Relaxed crystal structures

MoFeP (Pnma), relaxed in BEEF-vdW:
{"group": "Pnma", "cell": {"a": 5.903, "b": 3.67, "c": 6.733}, "sites": [["Mo", "4c", 0.0273, 0.25, 0.1729], ["Fe", "4c", 0.1402, 0.25, 0.5626], ["P", "4c", 0.2696, 0.25, 0.8794]]}
